Relaxed surfaces of ScWSi (Pnma)

Miller indices refer to the conventional cell with roughly a = 7.0 Å, b = 3.5 Å, c = 8.2 Å. A slab's termination, or an adsorbate's site, needn't be the most stable one. Unless it was free, the lattice is the bulk crystal's, which may come from another functional.

A (101) slab with F added as an adsorbate (FSc16Si16W16), relaxed in r2SCAN with the first 24 atoms held:
49
Lattice="7.0709 0 0 0 10.7561 0 0 0 24.2897" pbc="T T F"
Si 0.884 8.238 6.216
Si 4.419 8.238 6.216
Sc 2.652 10.284 6.31
Sc 6.187 10.284 6.31
Sc 0.884 5.386 6.688
Sc 4.419 5.386 6.688
W 2.652 2.881 7.355
W 6.187 2.881 7.355
Si 0.884 1.075 7.676
Si 4.419 1.075 7.676
W 2.652 7.541 7.881
W 6.187 7.541 7.881
W 0.884 9.414 8.652
W 4.419 9.414 8.652
Si 2.652 5.103 8.752
Si 6.187 5.103 8.752
W 0.884 3.327 9.168
W 4.419 3.327 9.168
Sc 2.652 0.814 9.791
Sc 6.187 0.814 9.791
Sc 0.884 6.548 10.225
Sc 4.419 6.548 10.225
Si 2.652 8.681 10.303
Si 6.187 8.681 10.303
Si 0.884 2.082 11.486
Si 4.419 2.069 11.491
Sc 2.666 4.202 11.555
Sc 6.173 4.202 11.555
Sc 4.419 9.938 11.998
Sc 0.884 9.951 11.977
W 2.648 7.436 12.631
W 6.191 7.436 12.631
Si 0.884 5.649 12.979
W 2.645 1.34 13.137
W 6.193 1.34 13.137
Si 4.419 5.659 13.061
W 0.884 3.232 13.91
W 4.419 3.219 13.905
Si 2.628 9.674 14.098
Si 6.211 9.674 14.098
W 4.419 7.886 14.433
W 0.884 7.867 14.479
Sc 2.594 5.368 15.125
Sc 6.245 5.368 15.125
Sc 4.419 0.458 15.447
Sc 0.884 0.516 15.475
Si 2.673 2.531 15.567
Si 6.165 2.531 15.567
F 0.884 6.362 16.103

A (101) slab with F added as an adsorbate (FSc16Si16W16), relaxed in r2SCAN with the first 24 atoms held:
49
Lattice="7.0709 0 0 0 10.7561 0 0 0 24.2897" pbc="T T F"
Si 0.884 8.238 6.216
Si 4.419 8.238 6.216
Sc 2.652 10.284 6.31
Sc 6.187 10.284 6.31
Sc 0.884 5.386 6.688
Sc 4.419 5.386 6.688
W 2.652 2.881 7.355
W 6.187 2.881 7.355
Si 0.884 1.075 7.676
Si 4.419 1.075 7.676
W 2.652 7.541 7.881
W 6.187 7.541 7.881
W 0.884 9.414 8.652
W 4.419 9.414 8.652
Si 2.652 5.103 8.752
Si 6.187 5.103 8.752
W 0.884 3.327 9.168
W 4.419 3.327 9.168
Sc 2.652 0.814 9.791
Sc 6.187 0.814 9.791
Sc 0.884 6.548 10.225
Sc 4.419 6.548 10.225
Si 2.652 8.681 10.303
Si 6.187 8.681 10.303
Si 0.885 2.064 11.495
Si 4.419 2.064 11.495
Sc 2.652 4.191 11.574
Sc 6.187 4.204 11.57
Sc 0.902 9.946 12
Sc 4.401 9.946 12
W 2.652 7.441 12.619
W 6.187 7.423 12.602
Si 0.894 5.662 13.03
Si 4.41 5.662 13.03
W 2.652 1.327 13.155
W 6.187 1.354 13.171
W 0.916 3.225 13.887
W 4.387 3.225 13.887
Si 6.187 9.664 14.027
Si 2.652 9.727 14.21
W 0.89 7.888 14.425
W 4.413 7.888 14.425
Sc 2.652 5.374 15.108
Sc 6.187 5.437 15.086
Si 6.187 2.677 15.505
Si 2.652 2.459 15.572
Sc 0.705 0.431 15.66
Sc 4.598 0.431 15.66
F 6.187 10.627 16.896
